Relaxed structures from a DFT study of the gas-phase ligand exchange Co(CH2CHCH2)(CO)3 + SiH3N(CH3)2 → Co(N(CH3)2)(CO)3 + SiH3CH2CHCH2

They can include metastable forms and fragments. Learned potentials proposed many of the starting structures.

A free molecule (5 C, 1 Co, 6 H, 1 N and 3 O atoms, triplet), relaxed in ωB97X-D3(BJ):
16
pbc="F F F"
Co -0.734 -0.036 -0.877
C 1.416 1.218 0.472
H 2.471 0.877 0.438
H 1.246 1.851 -0.415
H 1.31 1.865 1.367
N 0.491 0.104 0.501
C 0.705 -0.732 1.657
H 0.575 -0.165 2.602
H 1.732 -1.151 1.675
H 0 -1.576 1.675
C -2.153 1.188 -1.07
O -3.014 1.928 -1.127
C -1.726 -1.592 -0.462
O -2.265 -2.536 -0.133
C -0.206 -0.471 -2.633
O 0.153 -0.77 -3.669

A free molecule (5 C, 1 Co, 6 H, 1 N and 3 O atoms, singlet), relaxed in ωB97X-D3(BJ):
16
pbc="F F F"
Co 0.264 -1.052 -0.478
C 0.352 0.972 1.572
H 0.845 0.176 2.145
H 0.954 1.891 1.697
H -0.641 1.172 2.022
N 0.258 0.633 0.158
C -0.312 1.771 -0.552
H 0.305 2.671 -0.374
H -0.336 1.599 -1.636
H -1.339 2.008 -0.206
C -0.923 -0.847 -1.816
O -1.764 -0.787 -2.584
C -0.025 -1.931 1.066
O -0.34 -2.507 1.999
C 1.072 -2.455 -1.258
O 1.631 -3.316 -1.754

The products' complex (8 C, 1 Co, 14 H, 1 N, 3 O and 1 Si atoms, singlet), relaxed in ωB97X-D3(BJ):
28
pbc="F F F"
Co 1.395 0.138 -0.175
C 0.351 1.942 -0.504
H -0.394 2.04 0.286
H 1.063 2.767 -0.59
C 0.111 1.105 -1.587
H 0.723 1.27 -2.484
C -1.175 0.362 -1.855
H -0.964 -0.597 -2.359
H -1.733 0.955 -2.601
C 1.517 -1.387 -1.192
O 1.636 -2.285 -1.879
C 2.258 0.133 1.413
O 2.807 0.071 2.408
C 2.833 0.876 -0.993
O 3.726 1.367 -1.496
C -0.431 0.071 2.126
H 0.241 -0.321 2.915
H -0.327 1.165 2.108
H -1.464 -0.156 2.451
N -0.195 -0.514 0.807
C -0.218 -1.964 0.978
H -1.098 -2.262 1.574
H -0.309 -2.479 0.01
H 0.678 -2.359 1.5
Si -2.38 0.046 -0.433
H -2.398 1.075 0.636
H -2.547 -1.345 0.05
H -3.706 0.283 -1.115
